Relaxed structures: amorphous Hf70Ba18Ti12 oxide

A learned potential made each cell by melting and quenching, and DFT then relaxed it at 0 K.

A cell of the glass, with its volume free (Ba6Hf25O64Ti4), relaxed in r2SCAN+rVV10:
99
Lattice="11.2479 0 0 0 11.2479 0 0 0 11.2479" pbc="T T T"
Hf 0.831 3.202 0.025
Hf 9.121 5.766 0.035
O 11.191 4.968 0.192
O 0.515 10.442 0.248
O 4.925 8.476 0.314
O 10.716 1.816 0.519
Hf 2.506 11.094 0.5
O 4.504 0.094 0.629
O 7.679 2.107 0.58
O 6.71 10.171 0.647
O 6.803 5.1 0.685
O 9.118 0.092 1.632
O 10.001 6.777 1.618
Hf 9.238 2.202 1.845
Ti 5.187 9.955 1.866
Ti 11.015 11.236 1.866
O 9.163 4.272 1.974
O 3.117 9.735 2.049
O 1.604 0.718 2.097
O 0.991 3.468 2.091
O 5.33 3.362 2.336
O 1.601 6.305 2.257
Ba 8.47 8.727 2.263
Hf 11.159 5.302 2.361
Hf 7.071 4.368 2.516
O 5.671 8.477 3.112
O 0.07 9.995 3.093
O 5.817 11.089 3.098
O 10.633 1.462 3.225
O 7.784 2.479 3.328
O 7.325 6.195 3.326
O 4.292 5.664 3.454
Ti 2.102 9.947 3.645
Hf 1.338 2.147 3.651
O 3.403 1.842 3.794
Hf 4.344 3.624 4.017
Hf 2.442 6.372 4.058
O 1.77 8.304 4.082
O 2.375 4.168 4.41
O 11.156 5.201 4.361
O 7.852 10.253 4.498
Hf 7.326 0.893 4.573
Hf 5.772 6.479 4.599
O 6.234 4.371 4.711
Hf 5.785 9.66 4.747
O 3.791 10.135 4.744
O 1.725 0.242 4.806
Ba 9.024 3.974 5.211
O 3.931 7.373 5.239
Hf 3.715 0.78 5.534
O 0.511 2.486 5.466
O 5.739 0.286 5.7
O 6.479 8.072 5.749
Ba 10.539 11.082 5.743
O 8.665 1.48 5.795
O 4.69 2.673 5.855
O 1.729 6.246 6.008
Hf 1.007 4.291 6.115
O 5.533 5.809 6.672
O 1.698 8.921 6.729
Ti 2.939 7.611 6.806
Hf 5.894 3.848 6.992
O 10.553 4.341 7.26
O 3.157 0.73 7.498
O 7.747 3.479 7.485
O 2.344 3.786 7.523
Ba 10.911 7.204 7.526
Hf 6.12 7.567 7.711
O 4.192 8.761 7.667
O 8.041 7.181 7.905
O 9.747 9.517 8.189
Hf 2.336 10.127 8.208
O 0.812 0.37 8.274
O 2.54 6.682 8.444
Hf 9.457 3.061 8.632
Hf 1.969 2.155 8.662
O 4.918 3.711 8.675
O 6.59 9.018 9.106
Hf 3.579 5.152 9.195
O 5.421 6.399 9.236
O 0.901 9.192 9.24
O 0.172 2.789 9.281
O 9.273 1.068 9.378
Hf 8.548 8.359 9.483
Hf 10.727 10.635 9.54
O 6.309 0.521 9.827
O 10.032 7.03 9.966
O 3.283 10.136 9.988
O 2.442 3.782 10.11
O 8.929 4.187 10.052
Hf 5.321 10.091 10.254
O 2.24 1.463 10.601
O 9.154 9.915 10.687
Hf 7.979 0.373 10.913
Ba 5.159 2.626 11.136
O 3.88 5.7 11.111
O 7.693 7.308 11.074
Hf 5.644 6.651 11.185
Ba 1.419 7.459 11.178

A cell of the glass, with its volume free (Ba7Hf25O65Ti4), relaxed in r2SCAN+rVV10:
101
Lattice="11.3318 0 0 0 11.3318 0 0 0 11.3318" pbc="T T T"
O 0.079 7.303 0.127
Hf 7.595 8.463 0.404
O 2.319 0.798 0.744
O 4.561 5.04 0.656
O 5.249 0.997 0.796
O 2.632 3.421 0.811
O 6.971 10.222 0.836
O 6.407 6.993 1.117
O 3.933 9.936 1.114
Ba 9.552 11.134 1.237
O 7.406 2.454 1.332
O 0.128 4.253 1.3
Hf 1.115 2.311 1.529
Ti 10.711 7.508 1.881
O 9.116 8.449 1.919
Ba 7.867 4.957 1.986
Hf 3.544 0.15 2.256
Hf 3.753 4.176 2.318
Ba 3.524 7.889 2.443
Hf 6.115 1.922 2.751
O 10.833 2.292 2.804
O 10.212 6.021 2.768
O 0.802 7.968 2.812
O 3.985 2.185 2.935
O 5.647 3.97 3.111
O 5.496 0.069 3.248
O 1.677 1.007 3.151
O 1.817 3.681 3.267
Hf 11.109 4.335 3.464
O 11.261 10.277 3.61
O 8.993 0.519 3.698
O 3.678 5.58 3.756
O 3.198 10.167 3.776
Hf 11.016 0.783 4.191
O 9.448 3.854 4.369
O 7.131 2.22 4.457
Hf 2.605 2.164 4.678
O 7.27 5.662 4.682
Ba 7.979 8.3 4.66
Hf 0.776 8.867 4.739
O 5.334 8.539 4.788
Hf 4.833 10.538 4.945
Hf 5.46 5.009 4.959
O 2.313 7.65 5.023
O 0.465 5.196 5.239
Ti 8.129 0.837 5.291
O 3.925 0.977 5.526
O 0.859 1.754 5.579
Hf 2.49 5.77 5.558
O 10.603 7.839 5.67
O 6.901 10.896 5.7
O 3.154 3.772 5.797
Hf 8.143 3.859 5.842
O 10.012 0.096 5.932
O 4.446 6.246 6.185
O 6.176 3.896 6.381
O 1.243 9.949 6.377
Ti 5.07 8.015 6.613
O 8.355 2.072 6.696
Hf 10.869 6.316 6.897
O 4.439 9.96 6.88
O 6.745 8.016 7.045
O 9.225 5.065 7.136
Ti 11.199 11.107 7.311
O 1.519 6.003 7.407
Ba 5.095 1.942 7.629
Ba 1.086 3.222 7.724
Hf 2.714 9.765 7.957
O 3.774 7.942 8.055
O 1.572 0.176 8.183
O 10.35 9.8 8.169
O 10.649 1.316 8.311
Ba 7.697 10.061 8.396
O 10.379 6.771 8.816
O 1.409 8.446 8.889
Hf 2.601 6.789 9.244
Hf 8.641 5.249 9.305
O 4.194 5.465 9.284
O 2.588 2.306 9.537
O 10.573 4.058 9.498
O 6.046 0.345 9.593
O 6.973 6.146 9.644
Hf 9.823 2.155 9.832
O 8.068 3.321 9.75
Hf 10.922 8.713 9.827
O 3.355 10.589 9.753
O 5.315 3.034 10.029
O 1.732 5.107 10.082
Hf 1.686 0.471 10.219
Hf 3.558 3.868 10.403
O 5.978 8.648 10.358
O 9.005 8.885 10.405
O 8.525 0.847 10.501
Hf 5.313 6.596 10.717
O 0.309 10.35 10.7
Hf 6.717 1.876 10.815
O 3.471 7.435 10.902
Hf 11.248 5.272 10.979
Hf 5.159 10.446 10.98
O 0.021 1.759 11.159
O 9.25 5.665 11.166

A cell of the glass, with its volume free (Ba6Hf24O64Ti5), relaxed in r2SCAN+rVV10:
99
Lattice="10.9789 0 0 0 10.9789 0 0 0 10.9789" pbc="T T T"
Hf 0.361 1.736 0.087
O 3.414 4.504 0.12
O 10.562 7.536 0.115
O 4.846 2.566 0.157
O 8.678 10.163 0.343
Hf 0.386 5.246 0.396
Hf 1.16 8.549 0.91
Ba 6.324 8.814 0.908
Ba 7.792 4.149 1.044
Ti 3.846 6.093 0.984
O 1.164 3.436 1.119
O 1.887 6.622 1.154
O 0.372 10.672 1.209
O 9.777 2.072 1.277
O 6.644 0.533 1.351
Hf 3.117 2.752 1.406
O 2.979 9.459 1.39
O 5.465 5.394 1.703
Hf 8.678 0.498 1.841
O 10.098 5.225 1.891
O 4.118 1.294 2.49
O 3.993 7.175 2.711
O 1.627 1.503 2.888
O 1.076 8.872 2.982
Ti 0.815 10.856 3.011
O 7.599 2.127 3.057
O 3.082 3.842 3.143
Hf 5.947 0.808 3.221
Ba 9.681 7.365 3.188
O 6.954 7.725 3.188
Hf 3.225 8.946 3.367
O 7.736 10.41 3.432
O 10.097 0.364 3.542
Hf 5.638 6.201 3.541
Ba 10.64 3.324 3.567
O 5.088 9.91 3.617
O 7.051 4.853 4.048
Hf 3.25 1.56 4.415
O 5.171 2.404 4.442
O 0.89 5.478 4.531
O 2.393 10.593 4.451
Hf 6.685 9.118 4.799
Hf 7.04 3.048 4.887
Hf 2.589 4.663 4.918
O 4.425 5.448 5.115
O 9.253 5.638 5.114
Hf 8.856 0.434 5.317
O 6.744 0.727 5.325
O 3.565 8.184 5.29
O 8.92 2.44 5.415
O 2.101 2.819 5.446
O 6.174 7.193 5.409
O 10.79 7.871 5.421
O 8.481 9.307 5.739
O 3.977 0.73 6.192
Hf 7.587 5.862 6.216
O 10.561 0.039 6.271
Hf 10.853 6.038 6.25
O 5.563 9.624 6.51
O 6.962 4.062 6.646
Hf 3.41 9.779 6.588
Hf 4.492 6.74 6.739
O 2.27 6.028 6.906
Hf 10.402 9.121 6.854
O 0.248 4.213 7.175
O 1.49 9.32 7.235
Hf 6.068 0.444 7.321
O 8.137 0.691 7.433
Ba 1.392 1.301 7.59
O 8.97 6.049 7.635
O 6.373 6.799 7.725
O 3.783 8.191 7.925
O 0.016 7.339 7.98
O 2.907 3.32 8.309
Ba 8.92 3.298 8.322
O 4.414 5.516 8.449
Ti 1.482 4.414 8.504
Hf 1.95 7.616 8.495
O 5.499 2.018 8.58
O 9.284 9.075 8.614
O 3.367 10.756 8.596
O 6.614 10.567 9.117
Hf 4.568 3.686 9.384
Ti 5.984 6.316 9.447
Hf 8.7 10.863 9.379
O 10.504 0.838 9.467
Hf 9.366 7.066 9.457
O 1.524 5.921 9.587
O 0.555 3.329 9.686
O 6.417 4.591 9.777
O 1.913 8.95 10.045
O 9.701 5.206 10.161
O 7.497 7.135 10.216
O 7.92 1.686 10.258
Hf 6.024 1.086 10.44
Ti 3.09 10.515 10.374
O 4.648 7.059 10.67
O 4.747 10.542 10.874
O 2.358 1.219 10.958

A cell of the glass, with its volume free (Ba6Hf25O64Ti4), relaxed in r2SCAN+rVV10:
99
Lattice="11.0484 0 0 0 11.0484 0 0 0 11.0484" pbc="T T T"
O 8.281 8.002 0.01
O 3.993 10.929 0.004
Hf 10.736 0.875 0.325
O 7.228 1.721 0.278
Hf 1.08 3.865 0.279
O 9.068 10.543 0.301
O 1.464 1.847 0.465
O 1.025 5.96 0.473
O 10.184 3.07 0.669
O 0.58 10.165 0.75
Ti 2.457 10.014 0.756
Ba 7.971 4.77 0.879
Hf 5.395 1.207 1.01
O 3.085 4.275 1.031
O 2.773 8.333 1.104
O 6.426 10.38 1.106
Hf 10.049 8.612 1.185
O 9.869 6.689 1.723
Ba 5.248 7.518 1.751
Hf 8.092 0.132 2.168
O 9.862 1.159 2.231
O 4.141 2.245 2.19
O 0.697 4.13 2.378
O 8.734 9.289 2.522
O 2.549 10.788 2.511
Ti 10.314 2.963 2.577
Hf 0.693 6.268 2.578
O 6.637 1.522 2.7
O 0.559 8.328 2.712
O 5.614 4.979 2.797
Hf 3.715 4.362 3.01
O 9.037 3.99 3.239
O 2.674 6.072 3.152
Ti 3.262 1.168 3.431
O 4.808 0.437 3.997
O 2.608 2.907 4.048
O 6.544 7.066 4.13
Hf 1.519 9.505 4.103
O 8.189 0.285 4.183
O 11.046 10.722 4.202
O 10.853 6.055 4.352
O 10.761 2.557 4.504
Ti 6.309 5.439 4.69
Ba 9.096 8.041 4.689
Hf 6.551 1.476 4.807
O 3.451 9.149 4.829
O 4.352 4.853 5.026
O 6.545 3.431 5.088
Hf 9.964 4.481 5.091
O 2.409 0.594 5.151
Hf 9.837 0.709 5.259
O 8.299 5.491 5.571
O 0.904 8.489 5.627
Hf 1.56 2.477 5.718
Hf 4.236 10.657 5.873
Ba 2.956 6.874 5.972
O 6.234 10.33 6.052
O 4.989 1.641 6.201
O 0.816 4.42 6.212
O 8.102 1.373 6.414
O 9.419 10.124 6.439
Hf 4.837 3.675 6.646
O 6.091 5.626 6.732
O 0.128 1.401 6.829
O 9.505 3.615 6.91
O 2.891 3.026 7.044
Hf 7.704 10.647 7.325
Hf 7.88 4.755 7.535
O 3.443 10.666 7.721
Ba 0.606 9.673 7.837
O 6.431 3.299 7.852
O 4.538 8.111 7.869
Hf 0.695 4.962 8.14
O 9.946 5.914 8.202
Hf 9.835 2.165 8.352
O 4.388 4.888 8.355
O 1.549 6.75 8.393
O 8.311 9.064 8.596
Hf 5.454 6.596 8.847
O 8.363 0.786 8.914
O 7.497 6.274 8.859
Ba 2.502 1.583 9.139
O 6.102 10.912 9.065
Hf 4.352 9.621 9.194
O 0.047 3.432 9.296
O 8.383 3.406 9.292
Hf 9.131 7.421 9.325
O 10.94 0.778 9.414
Hf 6.839 2.072 9.398
O 2.189 4.333 9.639
O 2.409 9.297 9.84
O 5.8 8.454 10.134
O 3.758 6.615 10.2
O 10.838 8.061 10.204
O 4.937 2.493 10.348
Hf 1.911 7.305 10.307
Hf 4.136 4.469 10.38
Hf 7.364 9.782 10.421
O 5.849 5.417 10.686

A cell of the glass, with its volume free (Ba7Hf25O65Ti4), relaxed in r2SCAN+rVV10:
101
Lattice="11.2106 0 0 0 11.2106 0 0 0 11.2106" pbc="T T T"
Ba 7.681 1.412 0.304
O 3.573 4.654 0.324
O 6.264 5.619 0.256
O 5.347 9.215 0.34
Ba 10.209 6.715 0.464
O 9.039 4.259 0.566
O 2.278 8.445 0.579
O 2.894 2.185 0.693
O 8.307 10.223 0.65
O 5.245 0.972 1.024
O 7.675 7.826 0.957
Hf 2.471 6.346 1.119
O 3.444 10.442 1.128
Hf 5.684 7.346 1.201
Ba 0.069 2.947 1.602
O 6.271 3.266 1.72
Hf 7.5 4.729 1.717
O 0.841 11.118 1.98
Hf 4.437 2.672 2.064
O 1.399 5.072 2.224
O 4.037 6.834 2.39
O 9.628 1.134 2.549
O 1.243 7.635 2.544
Hf 8.044 9.213 2.495
O 10.081 9.282 2.501
Hf 2.04 9.581 2.456
Hf 5.131 10.671 2.497
O 6.575 6.215 2.887
O 5.845 8.66 2.924
O 9.645 6.431 3.04
O 7.111 10.892 2.965
Ti 10.632 11.117 3.301
O 3.153 3.347 3.384
O 5.01 1.314 3.451
O 8.079 4.14 3.564
O 3.528 10.202 3.615
Hf 10.958 7.772 3.862
Hf 1.787 4.725 4.18
Hf 5.005 7.069 4.24
O 0.838 9.619 4.219
O 8.326 8.148 4.35
O 0.241 3.479 4.373
Hf 8.188 5.929 4.419
Ba 7.719 1.702 4.541
O 0.33 0.868 4.777
O 9.483 10.544 4.816
Ba 3.145 1.234 5.018
O 3.631 5.651 4.976
O 0.609 6.255 4.974
O 4.089 8.278 5.507
O 6.419 6.348 5.558
O 9.273 5.258 5.919
O 10.624 8.333 5.917
O 2.214 3.607 6.073
Hf 8.629 9.111 6.109
Hf 0.171 10.461 6.054
Hf 0.182 2.679 6.2
O 6.666 9.003 6.655
O 9.553 2.078 6.767
O 5.007 3.254 6.821
Hf 3.716 4.704 6.775
Hf 10.614 6.399 6.786
O 1.798 9.589 7.062
O 4.316 0.295 7.226
O 6.842 0.547 7.153
O 1.122 0.902 7.156
O 8.656 7.367 7.191
Hf 3.152 7.992 7.16
O 1.768 6.558 7.427
O 9.778 10.406 7.368
O 0.096 4.283 7.457
Hf 6.696 6.996 7.564
O 4.562 6.487 7.748
Hf 8.729 0.823 8.179
Hf 5.953 10.135 8.182
Hf 2.624 11.152 8.155
Hf 5.512 1.959 8.289
O 3.986 9.153 8.63
O 3.137 4.648 8.826
O 6.74 5.394 8.751
O 10.574 6.283 8.812
O 7.354 2.264 8.918
Ba 9.032 4.102 9.003
Hf 1.126 5.347 8.988
O 6.519 8.268 9.174
O 2.997 1.714 9.254
O 7.664 10.537 9.268
O 5.24 0.318 9.607
O 9.782 1.265 9.782
O 4.994 3.258 9.872
Hf 5.054 5.308 9.87
O 9.431 8.533 10.089
O 2.434 10.473 10.061
O 1.091 3.651 10.211
Ti 2.855 3.348 10.322
Ti 7.845 9.044 10.487
O 1.325 6.308 10.701
Ti 3.668 8.941 10.736
O 4.178 7.073 10.804
Ba 10.922 10.482 10.812
Hf 3.768 0.645 10.942

A cell of the glass, with its volume free (Ba6Hf25O64Ti4), relaxed in r2SCAN+rVV10:
99
Lattice="11.0464 0 0 0 11.0464 0 0 0 11.0464" pbc="T T T"
Hf 2.106 8.783 0.02
O 3.272 7.042 0.199
O 0.488 7.646 0.228
O 9.39 6.226 0.416
Hf 5.253 7.838 0.389
Ba 3.408 0.823 0.777
Hf 4.069 4.204 0.79
O 6.663 10.126 0.994
O 8.54 3.723 1.083
O 5.487 5.824 1.116
O 9.978 1.041 1.326
Hf 7.549 5.518 1.34
Ba 6.973 1.729 1.375
Hf 9.813 8.014 1.533
O 2.218 9.471 1.89
O 5.558 8.287 2.275
O 4.643 2.91 2.426
O 2.719 4.585 2.414
Ba 10.971 3.911 2.523
O 8.237 7.086 2.461
O 9.003 9.621 2.495
O 0.117 7.899 2.932
Ti 9.667 0.364 3.028
O 2.218 1.735 2.963
Hf 6.989 9.561 3.137
O 7.237 4.849 3.215
O 7.898 0.548 3.549
Ba 4.223 6.491 3.507
Ti 1.383 9.115 3.48
Ti 3.187 3.245 3.57
O 0.107 10.471 3.822
O 10.419 1.769 3.99
O 5.461 10.576 3.999
Hf 7.973 6.367 4.444
O 9.737 5.263 4.484
O 2.249 7.786 4.516
Hf 1.228 1.09 4.641
O 7.624 8.418 4.614
O 2.412 10.377 4.628
O 1.492 3.238 4.876
O 3.806 4.283 5.029
Ba 6.869 2.647 5.232
O 6.086 6.237 5.2
Hf 4.222 10.554 5.497
O 3.517 1.454 5.74
O 0.961 5.969 6.299
O 9.078 3.247 6.428
Hf 2.265 4.356 6.37
Hf 10.089 4.974 6.424
O 4.167 8.598 6.443
O 8.652 6.357 6.531
Hf 2.071 7.715 6.45
O 0.522 0.78 6.553
Ba 9.066 9.278 6.617
O 0.675 9.02 6.822
Hf 5.472 6.967 6.891
O 8.241 0.852 7.122
O 5.507 10.994 7.053
O 3.428 6.18 7.15
Hf 10.077 1.8 7.436
O 0.433 3.538 7.42
O 3.077 10.602 7.532
O 6.995 7.988 7.561
O 5.611 2.512 7.747
Hf 3.712 1.564 7.807
O 6.317 5.41 7.874
O 3.014 3.49 8.014
Hf 1.171 10.437 8.209
Hf 6.825 0.885 8.508
O 10.268 10.9 8.501
Hf 4.608 9.671 8.635
O 9.494 5.103 8.672
Hf 7.929 6.613 8.696
O 1.87 1.38 8.87
O 9.655 7.627 8.901
O 2.267 8.397 8.882
O 4.887 7.636 9.036
O 1.45 5.533 9.117
O 6.591 9.937 9.112
Hf 5.953 3.926 9.201
Hf 3.232 6.443 9.234
O 7.632 2.678 9.287
O 4.702 0.638 9.37
Hf 1.305 3.319 9.405
O 10.358 2.203 9.508
O 4.337 4.981 9.894
Hf 10.792 6.33 9.947
O 8.156 0.435 10.198
Hf 9.084 3.776 10.205
O 7.377 5.1 10.204
O 1.057 10.412 10.371
Hf 10.171 0.226 10.521
O 7.143 7.75 10.626
Ti 7.621 9.659 10.636
O 11.011 4.313 10.719
O 4.088 9.466 10.717
O 5.379 2.965 10.942
O 2.527 3.2 11.002
O 9.468 9.426 11.031
